Relaxed structures from a DFT study of a Si vacancy near the interface of pseudomorphic Si0.75Ge0.25 on Si(001)

They can include metastable forms and reference structures, such as a clean host or a free molecule. Learned potentials proposed many of the starting structures, and made any amorphous part.

A periodic cell (Ge60Si419, charge -2), relaxed in HSE06:
479
Lattice="12.174 12.174 0 -12.174 12.174 0 0 0 32.9198" pbc="T T T"
Si -0.61 1.854 0.689
Ge -1.83 5.473 0.711
Si 1.83 6.682 0.705
Si -6.705 7.925 0.703
Si 5.468 7.925 0.701
Ge -3.054 9.134 0.711
Ge 9.119 9.134 0.709
Ge 0.631 10.307 0.686
Si -7.905 11.564 0.713
Si 4.271 11.564 0.711
Si -4.259 12.772 0.683
Si 7.915 12.772 0.682
Si -0.609 14.028 0.686
Si -9.136 15.203 0.708
Si 3.039 15.204 0.705
Si -5.495 16.461 0.684
Si 6.681 16.461 0.685
Ge -1.83 17.648 0.71
Si 1.83 18.856 0.705
Ge 0.629 22.481 0.688
Ge 0.011 0.026 2.089
Si -1.205 3.632 2.106
Si 2.405 4.849 2.059
Si -6.066 6.11 2.054
Si 6.106 6.11 2.052
Si -2.422 7.31 2.121
Si 1.232 8.478 2.108
Si -7.318 9.738 2.087
Si 4.856 9.739 2.086
Si -3.704 10.98 2.087
Si 8.469 10.98 2.087
Ge 0.013 12.2 2.086
Si -8.516 13.389 2.081
Si 3.66 13.389 2.078
Ge -4.863 14.618 2.081
Ge 7.31 14.618 2.082
Si -1.203 15.806 2.103
Si 2.407 17.023 2.058
Si -2.422 19.484 2.119
Si 1.231 20.652 2.108
Ge 4.247 5.501 3.439
Si -4.263 6.717 3.441
Ge 4.247 17.675 3.44
Si -4.264 18.89 3.437
Si -3.012 3.034 3.482
Si 0.601 4.28 3.463
Si -0.593 7.899 3.481
Si -9.136 9.14 3.469
Si 3.038 9.142 3.469
Si -5.506 10.357 3.464
Si 6.666 10.359 3.465
Ge -1.87 11.574 3.501
Ge 10.301 11.574 3.503
Si -10.312 12.789 3.473
Si 1.864 12.79 3.469
Si -6.706 13.973 3.464
Si 5.467 13.975 3.464
Si -3.009 15.207 3.479
Si 0.602 16.454 3.461
Si -0.594 20.072 3.479
Si 3.609 7.326 4.845
Si -4.878 8.524 4.797
Si 7.294 8.523 4.792
Si -1.2 9.716 4.837
Si -9.709 10.98 4.83
Si 2.466 10.984 4.83
Si -6.087 12.181 4.844
Si 6.084 12.184 4.847
Si 3.609 19.499 4.846
Si -1.202 21.888 4.834
Ge 1.203 2.441 4.879
Ge -3.643 4.885 4.862
Si 0.003 6.083 4.863
Si -2.454 13.425 4.902
Si 9.713 13.426 4.905
Ge 1.208 14.615 4.876
Ge -7.306 15.804 4.882
Ge 4.866 15.805 4.884
Ge -3.64 17.059 4.858
Si 0.005 18.257 4.862
Si 1.82 6.693 6.232
Ge -6.696 7.892 6.214
Ge 5.477 7.895 6.212
Ge -3.039 9.092 6.217
Ge 0.619 10.385 6.236
Si -7.915 11.625 6.207
Si 4.255 11.633 6.213
Si -4.289 12.824 6.231
Si 7.878 12.829 6.237
Si 1.82 18.866 6.234
Ge -3.043 21.262 6.212
Ge 0.616 22.552 6.233
Si -0.651 1.838 6.287
Si 3.027 3.058 6.293
Si -1.792 5.475 6.263
Si -0.643 14.012 6.283
Si 3.025 15.236 6.298
Si -5.467 16.435 6.271
Si 6.703 16.437 6.275
Si -1.791 17.648 6.261
Si 2.425 4.888 7.632
Si -2.454 7.257 7.633
Si 1.206 8.511 7.593
Ge -7.295 9.796 7.61
Ge 4.875 9.801 7.608
Ge -3.63 10.994 7.635
Ge 8.534 10.988 7.625
Si -8.521 13.408 7.628
Si 3.65 13.417 7.64
Si -4.87 14.623 7.628
Si 7.291 14.628 7.64
Si 2.425 17.065 7.639
Si -6.095 18.236 7.633
Si 6.074 18.235 7.64
Si -2.453 19.431 7.63
Si 1.205 20.682 7.595
Si -0.008 0.041 7.657
Si -1.23 3.665 7.66
Si 0.001 12.223 7.664
Si -1.216 15.838 7.654
Si 0.609 4.28 9.012
Si 4.258 5.457 8.997
Si -4.275 6.658 8.989
Ge -0.621 7.934 9.018
Ge 2.999 9.162 9.017
Si -5.464 10.366 9.015
Si 6.701 10.373 9.015
Si 10.368 11.591 9.042
Si -10.344 12.816 9.001
Si 1.829 12.836 9.02
Si -6.699 14.041 8.986
Si 5.463 14.055 9.009
Si -3.051 15.217 9.009
Si 9.105 15.226 9.025
Si 0.611 16.461 9.022
Si 4.255 17.634 9.009
Si -4.273 18.833 8.986
Ge -0.623 20.103 9.02
Ge 3.002 21.328 9.017
Si -1.793 11.606 9.054
Si 1.249 2.467 10.369
Si -3.72 4.863 10.392
Si 0.021 6.089 10.397
Ge 3.653 7.281 10.421
Ge -4.862 8.511 10.393
Ge 7.308 8.518 10.386
Si -1.22 9.784 10.432
Si -9.804 11 10.388
Si 2.371 11.01 10.393
Ge -6.057 12.216 10.386
Ge 6.107 12.221 10.395
Si -2.428 13.424 10.405
Si 9.717 13.404 10.386
Si 1.254 14.663 10.399
Si -7.311 15.832 10.388
Si 4.849 15.846 10.422
Si -3.69 17.027 10.366
Si 0.025 18.268 10.409
Ge 3.651 19.455 10.434
Si -1.226 21.953 10.43
Ge -1.862 5.521 11.747
Ge -0.589 1.806 11.757
Si 3.043 3.069 11.766
Si 1.802 6.689 11.809
Si -6.677 7.884 11.817
Si 5.492 7.888 11.808
Si -3.038 9.176 11.793
Si 9.125 9.179 11.792
Si 0.605 10.374 11.795
Ge -7.953 11.59 11.772
Ge 4.211 11.608 11.789
Si -4.221 12.818 11.798
Si 7.935 12.828 11.813
Ge -0.578 14.038 11.809
Si 3.028 15.286 11.82
Si -5.492 16.442 11.762
Si 6.648 16.476 11.815
Ge -1.863 17.699 11.754
Si 1.8 18.872 11.828
Si 0.606 22.521 11.789
Si 1.234 8.546 13.14
Si -4.85 14.641 13.135
Si -2.487 19.53 13.147
Ge -1.228 3.669 13.189
Si 2.441 4.875 13.16
Si -2.486 7.348 13.151
Ge -7.298 9.721 13.194
Ge 4.875 9.731 13.199
Si -3.643 10.987 13.166
Si 8.521 10.991 13.167
Si 0.014 12.173 13.194
Si -8.566 13.429 13.152
Si 3.6 13.452 13.177
Si 7.298 14.656 13.157
Si 2.431 17.1 13.236
Si -6.085 18.247 13.168
Si 6.024 18.277 13.247
Si 1.231 20.715 13.163
Si 0.006 24.317 13.172
Ge -1.184 15.921 13.271
Si 0.643 4.26 14.534
Si 4.257 5.489 14.536
Si -4.275 6.714 14.54
Ge -0.626 7.955 14.523
Si -1.821 11.573 14.534
Si 10.35 11.557 14.528
Si -10.345 12.753 14.521
Ge -6.697 14.009 14.533
Si -3.086 15.267 14.55
Si -4.277 18.888 14.534
Ge -0.639 20.098 14.531
Si 3.012 9.133 14.57
Si -5.439 10.364 14.557
Si 6.724 10.382 14.57
Si 1.819 12.811 14.56
Ge 5.446 14.064 14.571
Si 9.084 15.257 14.557
Si 3.036 21.285 14.576
Si 0.648 16.606 14.681
Si 4.164 17.795 14.686
Ge 1.224 2.411 15.92
Si -3.672 4.897 15.921
Ge 0.015 6.075 15.936
Si 3.655 7.311 15.913
Si -4.855 8.528 15.911
Si 7.318 8.539 15.913
Si -1.227 9.784 15.935
Si -9.762 10.94 15.89
Si 2.428 10.982 15.916
Si -6.095 12.15 15.932
Si 6.071 12.186 15.937
Ge -2.455 13.414 15.925
Ge 9.717 13.394 15.913
Si -7.309 15.86 15.927
Si -3.671 17.073 15.916
Si -1.204 21.948 15.915
Ge 1.231 14.679 15.963
Si 4.821 15.93 15.967
Ge 0.142 18.477 16.2
Si 3.449 19.599 16.16
Si -6.695 7.934 17.248
Si -0.588 1.724 17.318
Si -1.842 5.429 17.301
Si 1.865 6.7 17.312
Si 5.479 7.943 17.268
Si -3.037 9.121 17.283
Si 0.609 10.37 17.285
Si -7.929 11.524 17.265
Si 4.231 11.627 17.291
Si -4.295 12.768 17.308
Si 7.881 12.767 17.312
Si -0.617 14.029 17.332
Si -9.1 15.212 17.301
Si -5.485 16.456 17.28
Si 6.685 16.466 17.295
Si -1.85 17.654 17.275
Si -3.018 21.286 17.274
Si 0.712 22.223 17.258
Si 3.008 15.437 17.382
Si 1.555 19.842 18.049
Si -1.208 3.585 18.646
Si -6.108 6.113 18.648
Si 6.082 6.107 18.64
Si -2.43 7.282 18.643
Si 1.224 8.533 18.643
Si -7.29 9.715 18.648
Si 4.859 9.773 18.634
Si 8.527 10.929 18.638
Si -8.512 13.358 18.63
Si 3.627 13.497 18.643
Si -4.878 14.617 18.644
Si 7.294 14.617 18.641
Si 0.06 24.153 18.58
Si 2.445 4.856 18.657
Si -3.652 10.941 18.653
Si 0.002 12.186 18.657
Si -1.223 15.857 18.67
Si 2.331 17.375 18.689
Si -2.423 19.457 18.654
Si -0.408 19.959 19.778
Si 2.985 21.084 19.785
Si 0.613 4.225 19.999
Si 4.269 5.473 20.007
Si -4.264 6.685 20
Si -0.601 7.896 19.997
Si 3.05 9.134 20.004
Si -5.475 10.334 20.006
Si 6.699 10.334 19.999
Si 10.391 11.492 19.97
Si -1.823 11.556 20.007
Si -10.345 12.7 19.963
Si 1.835 12.794 20.007
Si -6.697 13.982 20
Si 5.478 13.999 20.01
Si -3.047 15.212 20.008
Si 9.134 15.181 20.004
Si 0.627 16.44 20.023
Si 4.252 17.639 20.024
Si -4.26 18.87 19.999
Si -9.74 10.794 21.218
Si -1.124 21.777 21.222
Si 1.225 2.372 21.329
Si 9.764 13.333 21.331
Si -3.646 4.848 21.354
Si 0.008 6.062 21.354
Si 3.658 7.3 21.36
Si -4.864 8.508 21.369
Si 7.308 8.508 21.361
Si -1.212 9.724 21.361
Si 2.444 10.959 21.36
Si -6.084 12.154 21.36
Si 6.095 12.162 21.353
Si -2.44 13.381 21.365
Si 1.214 14.604 21.367
Si -7.303 15.809 21.359
Si 4.879 15.817 21.368
Si -3.659 17.038 21.363
Si -0.021 18.25 21.355
Si 3.679 19.473 21.359
Si -7.944 11.485 22.643
Si -2.977 21.26 22.647
Si 0.624 22.465 22.649
Si -0.601 1.792 22.701
Si -1.821 5.458 22.714
Si 1.831 6.678 22.715
Si -6.686 7.896 22.73
Si 5.484 7.903 22.723
Si -3.037 9.116 22.724
Si 0.616 10.339 22.717
Si 4.271 11.558 22.721
Si -4.263 12.765 22.725
Si 7.935 12.751 22.703
Si -0.609 13.987 22.724
Si -9.136 15.181 22.7
Si 3.047 15.208 22.721
Si -5.479 16.419 22.721
Si 6.708 16.413 22.723
Si -1.828 17.639 22.724
Si 1.831 18.852 22.695
Si 8.561 10.91 24.034
Si -8.53 13.329 24.028
Si 0.015 24.296 24.032
Si -1.209 3.624 24.065
Si 2.436 4.84 24.065
Si -2.428 7.285 24.079
Si 1.223 8.508 24.076
Si -7.299 9.723 24.072
Si 4.877 9.729 24.078
Si -3.647 10.942 24.085
Si 0 12.161 24.082
Si 3.658 13.383 24.079
Si -4.869 14.591 24.081
Si 7.324 14.58 24.069
Si -1.221 15.813 24.082
Si 2.436 17.038 24.072
Si -6.087 18.245 24.08
Si 6.099 18.242 24.082
Si -2.434 19.462 24.072
Si 1.224 20.672 24.059
Si 0.611 4.242 25.431
Si 4.258 5.456 25.431
Si -4.252 6.676 25.442
Si -0.603 7.899 25.439
Si 3.049 9.119 25.436
Si -5.479 10.334 25.438
Si 6.725 10.325 25.414
Si 10.366 11.539 25.414
Si -1.823 11.552 25.447
Si -10.348 12.752 25.41
Si 1.83 12.772 25.439
Si -6.71 13.962 25.41
Si 5.492 13.982 25.431
Si -3.044 15.2 25.443
Si 9.142 15.195 25.434
Si 0.612 16.424 25.436
Si 4.265 17.636 25.434
Si -4.258 18.857 25.436
Si -0.602 20.072 25.428
Si 3.044 21.288 25.426
Si 1.223 2.409 26.781
Si -3.645 4.847 26.798
Si 0.004 6.069 26.797
Si 3.653 7.287 26.791
Si -4.865 8.507 26.797
Si 7.31 8.507 26.795
Si -1.214 9.725 26.803
Si -9.736 10.94 26.788
Si 2.44 10.946 26.797
Si -6.088 12.159 26.797
Si 6.104 12.151 26.782
Si -2.433 13.379 26.808
Si 9.754 13.366 26.787
Si 1.221 14.601 26.799
Si -7.309 15.795 26.779
Si 4.878 15.81 26.792
Si -3.653 17.028 26.798
Si 0.001 18.25 26.797
Si 3.655 19.465 26.79
Si -1.21 21.896 26.791
Si 5.48 7.898 28.149
Si -9.13 15.2 28.15
Si -5.486 16.413 28.149
Si -0.6 1.812 28.154
Si -1.823 5.46 28.16
Si 1.829 6.685 28.156
Si -6.694 7.898 28.152
Si -3.043 9.121 28.162
Si 0.615 10.338 28.16
Si -7.916 11.554 28.158
Si 4.272 11.553 28.151
Si -4.265 12.772 28.161
Si 7.921 12.767 28.15
Si -0.603 13.994 28.165
Si 3.052 15.207 28.156
Si 6.698 16.419 28.159
Si -1.827 17.638 28.158
Si 1.83 18.861 28.155
Si -3.038 21.295 28.156
Si 0.614 22.51 28.153
Si -1.211 3.637 29.524
Si 2.439 4.857 29.513
Si -2.438 7.289 29.516
Si 1.224 8.513 29.52
Si -7.3 9.725 29.512
Si 4.875 9.723 29.51
Si -3.653 10.95 29.524
Si 8.526 10.948 29.52
Si -12.164 12.163 29.517
Si 0.009 12.166 29.52
Si -8.52 13.383 29.522
Si 3.661 13.382 29.518
Si -4.875 14.596 29.523
Si 7.306 14.591 29.518
Si -1.215 15.819 29.529
Si 2.442 17.037 29.516
Si -6.096 18.242 29.511
Si 6.082 18.247 29.517
Si -2.438 19.465 29.515
Si 1.224 20.688 29.518
Si 0.619 4.255 30.882
Si 4.256 5.471 30.887
Si -4.271 6.689 30.875
Si -0.609 7.901 30.869
Si -9.119 9.118 30.881
Si 3.056 9.118 30.88
Si -5.484 10.342 30.881
Si 6.693 10.342 30.877
Si -1.821 11.568 30.878
Si 10.354 11.567 30.876
Si -10.344 12.776 30.886
Si 1.835 12.776 30.883
Si -6.7 13.994 30.894
Si 5.48 13.993 30.891
Si -3.049 15.208 30.884
Si 9.128 15.204 30.882
Si 0.62 16.433 30.882
Si 4.258 17.647 30.89
Si -4.273 18.861 30.87
Si -0.609 20.075 30.868
Si 1.222 2.431 32.249
Si -3.677 4.859 32.23
Si 0.021 6.091 32.238
Si -4.899 8.509 32.236
Si 7.274 8.508 32.232
Si -1.22 9.73 32.213
Si -9.697 10.955 32.234
Si 2.478 10.955 32.233
Si 1.224 14.606 32.245
Si -3.679 17.036 32.23
Si 0.022 18.267 32.238
Si -1.219 21.904 32.213
Si 3.651 7.297 32.259
Si -6.088 12.166 32.253
Si 6.088 12.165 32.251
Si -2.43 13.388 32.252
Si 9.745 13.386 32.253
Si -7.317 15.822 32.257
Si 4.86 15.821 32.255
Si 3.652 19.472 32.26
